Relaxed crystal structures

MgNiFeSnSe4 (P4mm), relaxed in r2SCAN+rVV10:
{"group": "P4mm", "cell": {"a": 4.305, "c": 9.273}, "sites": [["Mg", "1a", 0, 0, 0], ["Ni", "1a", 0, 0, 0.4363], ["Fe", "1b", 0.5, 0.5, 0.4382], ["Sn", "1b", 0.5, 0.5, 0.7176], ["Se", "1a", 0, 0, 0.7225], ["Se", "1b", 0.5, 0.5, 0.9996], ["Se", "2c", 0.5, 0, 0.3322]]}

MgNiFeSnSe4 (Pmm2), relaxed in r2SCAN+rVV10:
{"group": "Pmm2", "cell": {"a": 3.93, "b": 3.933, "c": 11.208}, "sites": [["Mg", "1a", 0, 0, 0], ["Se", "1d", 0.5, 0.5, -0.0014], ["Se", "1a", 0, 0, 0.2491], ["Sn", "1d", 0.5, 0.5, 0.2432], ["Se", "1d", 0.5, 0.5, 0.5155], ["Fe", "1b", 0, 0.5, 0.6362], ["Ni", "1c", 0.5, 0, 0.6357], ["Se", "1a", 0, 0, 0.7577]]}

MgNiFeSnSe4 (P63mc), relaxed in r2SCAN+rVV10:
{"group": "P6_3mc", "cell": {"a": 3.852, "c": 25.03}, "sites": [["Se", "2b", "1/3", "2/3", 0], ["Mg", "2b", "1/3", "2/3", 0.5625], ["Se", "2a", 0, 0, 0.1251], ["Sn", "2b", "1/3", "2/3", 0.2022], ["Se", "2b", "1/3", "2/3", 0.7789], ["Ni", "2a", 0, 0, 0.3301], ["Se", "2b", "1/3", "2/3", 0.3842], ["Fe", "2a", 0, 0, 0.4407]]}

MgNiFeSnSe4 (Pmma), relaxed in r2SCAN+rVV10:
{"group": "Pmma", "cell": {"a": 5.579, "b": 5.593, "c": 22.279}, "sites": [["Mg", "2e", 0.25, 0, 0.3081], ["Mg", "2f", 0.25, 0.5, 0.6872], ["Ni", "4g", 0, 0.2502, 0], ["Fe", "4h", 0, 0.2251, 0.5], ["Sn", "2e", 0.25, 0, 0.8116], ["Sn", "2f", 0.25, 0.5, 0.1884], ["Se", "2e", 0.25, 0, 0.1854], ["Se", "2e", 0.25, 0, 0.4279], ["Se", "2e", 0.25, 0, 0.6886], ["Se", "2e", 0.25, 0, 0.9449], ["Se", "2f", 0.25, 0.5, 0.0553], ["Se", "2f", 0.25, 0.5, 0.3114], ["Se", "2f", 0.25, 0.5, 0.5618], ["Se", "2f", 0.25, 0.5, 0.8114]]}

MgNiFeSnSe4 (Pmmn), relaxed in r2SCAN+rVV10:
{"group": "Pmmn", "origin": 1, "cell": {"a": 3.906, "b": 3.933, "c": 22.604}, "sites": [["Mg", "2a", 0, 0, 0.0523], ["Se", "2a", 0, 0, 0.9359], ["Se", "2a", 0, 0, 0.182], ["Fe", "2b", 0, 0.5, 0.241], ["Ni", "2b", 0, 0.5, 0.7572], ["Se", "2a", 0, 0, 0.6978], ["Sn", "2a", 0, 0, 0.5703], ["Se", "2a", 0, 0, 0.435]]}

MgNiFeSnSe4 (Pmmn), relaxed in r2SCAN+rVV10:
{"group": "Pmmn", "origin": 1, "cell": {"a": 3.967, "b": 3.935, "c": 22.214}, "sites": [["Mg", "2a", 0, 0, 0.0615], ["Se", "2a", 0, 0, 0.9398], ["Se", "2a", 0, 0, 0.1848], ["Sn", "2a", 0, 0, 0.8064], ["Se", "2a", 0, 0, 0.6761], ["Fe", "2b", 0, 0.5, 0.3835], ["Ni", "2b", 0, 0.5, 0.6157], ["Se", "2a", 0, 0, 0.4434]]}

MgNiFeSnSe4 (Cmcm), relaxed in r2SCAN+rVV10:
{"group": "Cmcm", "cell": {"a": 3.952, "b": 220.872, "c": 3.959}, "sites": [["Sn", "4c", 0, 0.0064, 0.25], ["Se", "4c", 0, 0.4908, 0.25], ["Se", "4c", 0, 0.019, 0.25], ["Sn", "4c", 0, 0.4781, 0.25], ["Sn", "4c", 0, 0.5346, 0.25], ["Se", "4c", 0, 0.9625, 0.25], ["Se", "4c", 0, 0.5472, 0.25], ["Sn", "4c", 0, 0.9497, 0.25], ["Se", "4c", 0, 0.0628, 0.25], ["Se", "4c", 0, 0.0863, 0.25], ["Se", "4c", 0, 0.1097, 0.25], ["Se", "4c", 0, 0.1331, 0.25], ["Se", "4c", 0, 0.1564, 0.25], ["Se", "4c", 0, 0.425, 0.25], ["Se", "4c", 0, 0.4016, 0.25], ["Se", "4c", 0, 0.3782, 0.25], ["Se", "4c", 0, 0.3549, 0.25], ["Se", "4c", 0, 0.3313, 0.25], ["Fe", "4c", 0, 0.5689, 0.25], ["Ni", "4c", 0, 0.931, 0.25], ["Ni", "4c", 0, 0.5924, 0.25], ["Fe", "4c", 0, 0.9076, 0.25], ["Fe", "4c", 0, 0.6157, 0.25], ["Ni", "4c", 0, 0.8843, 0.25], ["Ni", "4c", 0, 0.6391, 0.25], ["Fe", "4c", 0, 0.8609, 0.25], ["Fe", "4c", 0, 0.6626, 0.25], ["Ni", "4c", 0, 0.8375, 0.25], ["Sn", "4c", 0, 0.3182, 0.25], ["Se", "4c", 0, 0.1828, 0.25], ["Mg", "4c", 0, 0.1952, 0.25], ["Se", "4c", 0, 0.3048, 0.25], ["Mg", "4c", 0, 0.2926, 0.25], ["Se", "4c", 0, 0.2074, 0.25], ["Mg", "4c", 0, 0.2195, 0.25], ["Se", "4c", 0, 0.2804, 0.25], ["Mg", "4c", 0, 0.2683, 0.25], ["Se", "4c", 0, 0.2317, 0.25], ["Mg", "4c", 0, 0.2439, 0.25], ["Se", "4c", 0, 0.2561, 0.25]]}

MgNiFeSnSe4 (Pm), relaxed in r2SCAN+rVV10:
{"group": "Pm", "cell": {"a": 7.865, "b": 3.92, "c": 11.288, "beta": 90}, "sites": [["Mg", "1a", 0, 0, 0.882], ["Sn", "1a", 0.4915, 0, 0.8734], ["Se", "1b", 0.2325, 0.5, 0.8729], ["Se", "1b", 0.7671, 0.5, 0.8709], ["Mg", "1b", 0.2444, 0.5, 0.1142], ["Sn", "1b", 0.7519, 0.5, 0.1214], ["Se", "1a", 0.0111, 0, 0.1231], ["Se", "1a", 0.4778, 0, 0.1253], ["Se", "1b", 0.2405, 0.5, 0.3705], ["Se", "1b", 0.7492, 0.5, 0.3839], ["Se", "1a", 0.001, 0, 0.6262], ["Se", "1a", 0.4947, 0, 0.6089], ["Fe", "1b", 0.0011, 0.5, 0.5039], ["Fe", "1b", 0.4884, 0.5, 0.4903], ["Ni", "1a", 0.2384, 0, 0.4926], ["Ni", "1a", 0.7569, 0, 0.5014]]}

MgNiFeSnSe4 (Pmmm), relaxed in r2SCAN+rVV10:
{"group": "Pmmm", "cell": {"a": 3.91, "b": 3.897, "c": 22.614}, "sites": [["Sn", "1a", 0, 0, 0], ["Se", "1f", 0.5, 0.5, 0], ["Se", "2q", 0, 0, 0.1288], ["Fe", "2r", 0, 0.5, 0.1896], ["Ni", "2s", 0.5, 0, 0.1886], ["Se", "2t", 0.5, 0.5, 0.2499], ["Mg", "2t", 0.5, 0.5, 0.3694], ["Se", "2q", 0, 0, 0.3735], ["Sn", "1c", 0, 0, 0.5], ["Se", "1h", 0.5, 0.5, 0.5]]}

MgNiFeSnSe4 (Pma2), relaxed in r2SCAN+rVV10:
{"group": "Pma2", "cell": {"a": 5.606, "b": 5.54, "c": 11.203}, "sites": [["Mg", "2c", 0.25, 0.2475, 0], ["Se", "2c", 0.25, 0.7484, 0.9965], ["Se", "2c", 0.25, 0.2472, 0.2472], ["Sn", "2c", 0.25, 0.7492, 0.2414], ["Se", "2c", 0.25, 0.7476, 0.515], ["Fe", "2a", 0, 0, 0.6355], ["Ni", "2b", 0, 0.5, 0.6351], ["Se", "2c", 0.25, 0.2543, 0.7563]]}

MgNiFeSnSe4 (Pmmn), relaxed in r2SCAN+rVV10:
{"group": "Pmmn", "origin": 1, "cell": {"a": 3.944, "b": 3.914, "c": 44.692}, "sites": [["Sn", "2b", 0, 0.5, 0.0399], ["Se", "2b", 0, 0.5, 0.9762], ["Se", "2a", 0, 0, 0.1016], ["Ni", "2b", 0, 0.5, 0.1328], ["Fe", "2b", 0, 0.5, 0.8684], ["Se", "2a", 0, 0, 0.838], ["Se", "2a", 0, 0, 0.218], ["Fe", "2b", 0, 0.5, 0.248], ["Ni", "2b", 0, 0.5, 0.7522], ["Se", "2a", 0, 0, 0.7219], ["Sn", "2a", 0, 0, 0.6573], ["Se", "2a", 0, 0, 0.3476], ["Mg", "2a", 0, 0, 0.4092], ["Se", "2a", 0, 0, 0.5906], ["Se", "2a", 0, 0, 0.4697], ["Mg", "2a", 0, 0, 0.53]]}

MgNi2Fe2Sn2Se7 (Immm), relaxed in r2SCAN+rVV10:
{"group": "Immm", "cell": {"a": 3.96, "b": 3.992, "c": 38.802}, "sites": [["Mg", "2a", 0, 0, 0], ["Se", "2c", 0.5, 0.5, 0], ["Se", "4i", 0, 0, 0.0705], ["Sn", "4i", 0, 0, 0.4255], ["Se", "4i", 0, 0, 0.3504], ["Fe", "4j", 0.5, 0, 0.1837], ["Ni", "4j", 0.5, 0, 0.3161], ["Se", "4i", 0, 0, 0.2178]]}

MgNiFeSnSe4 (P-4m2), relaxed in r2SCAN+rVV10:
{"group": "P-4m2", "cell": {"a": 3.934, "c": 22.407}, "sites": [["Fe", "1a", 0, 0, 0], ["Ni", "1b", 0.5, 0.5, 0], ["Fe", "1c", 0.5, 0.5, 0.5], ["Ni", "1d", 0, 0, 0.5], ["Se", "2g", 0, 0.5, 0.0614], ["Mg", "2g", 0, 0.5, 0.1825], ["Se", "2g", 0, 0.5, 0.8182], ["Se", "2g", 0, 0.5, 0.3071], ["Sn", "2g", 0, 0.5, 0.6961], ["Se", "2g", 0, 0.5, 0.5596]]}

MgNiFeSnSe4 (Pmm2), relaxed in HSE06+D3:
{"group": "Pmm2", "cell": {"a": 3.964, "b": 3.96, "c": 11.117}, "sites": [["Mg", "1a", 0, 0, 0], ["Se", "1d", 0.5, 0.5, -0.0077], ["Se", "1a", 0, 0, 0.2468], ["Sn", "1d", 0.5, 0.5, 0.2333], ["Se", "1d", 0.5, 0.5, 0.5071], ["Fe", "1b", 0, 0.5, 0.6334], ["Ni", "1c", 0.5, 0, 0.6339], ["Se", "1a", 0, 0, 0.7627]]}

MgNiFeSnSe4 (P63mc), relaxed in HSE06+D3:
{"group": "P6_3mc", "cell": {"a": 3.813, "c": 24.984}, "sites": [["Se", "2b", "1/3", "2/3", 0], ["Mg", "2b", "1/3", "2/3", 0.5619], ["Se", "2a", 0, 0, 0.1231], ["Sn", "2b", "1/3", "2/3", 0.1995], ["Se", "2b", "1/3", "2/3", 0.776], ["Ni", "2a", 0, 0, 0.3277], ["Se", "2b", "1/3", "2/3", 0.3825], ["Fe", "2a", 0, 0, 0.4413]]}

MgNiFeSnSe4 (Pc), relaxed in r2SCAN+rVV10:
{"group": "Pc", "cell": {"a": 13.227, "b": 3.906, "c": 6.684, "beta": 90.48}, "sites": [["Mg", "2a", 0, 0.2499, 0], ["Ni", "2a", 0.2148, 0.2174, 0.3403], ["Fe", "2a", 0.3206, 0.2395, 0.6661], ["Sn", "2a", 0.7371, 0.2503, 0.6637], ["Se", "2a", 0.1373, 0.2754, 0.6747], ["Se", "2a", 0.3923, 0.2641, 0.3285], ["Se", "2a", 0.6215, 0.2488, 0.9963], ["Se", "2a", 0.8993, 0.2486, 0.3337]]}

MgNiFeSnSe4 (P21/m), relaxed in r2SCAN+rVV10:
{"group": "P2_1/m", "cell": {"a": 5.407, "b": 3.847, "c": 34.06, "beta": 91.61}, "sites": [["Mg", "2e", 0.2353, 0.25, 0.4175], ["Mg", "2e", 0.2575, 0.25, 0.5303], ["Ni", "2e", -0.0041, 0.25, 0.0837], ["Ni", "2e", 0.9574, 0.25, 0.8642], ["Fe", "2e", 0.0264, 0.25, 0.1873], ["Fe", "2e", 0.9955, 0.25, 0.9719], ["Sn", "2e", 0.073, 0.25, 0.731], ["Sn", "2e", 0.5906, 0.25, 0.3381], ["Se", "2e", 0.2422, 0.25, 0.8099], ["Se", "2e", 0.2498, 0.25, 0.9162], ["Se", "2e", 0.2564, 0.25, 0.2509], ["Se", "2e", 0.2705, 0.25, 0.0286], ["Se", "2e", 0.2943, 0.25, 0.1343], ["Se", "2e", 0.743, 0.25, 0.4159], ["Se", "2e", 0.7552, 0.25, 0.5275], ["Se", "2e", 0.7581, 0.25, 0.6452]]}
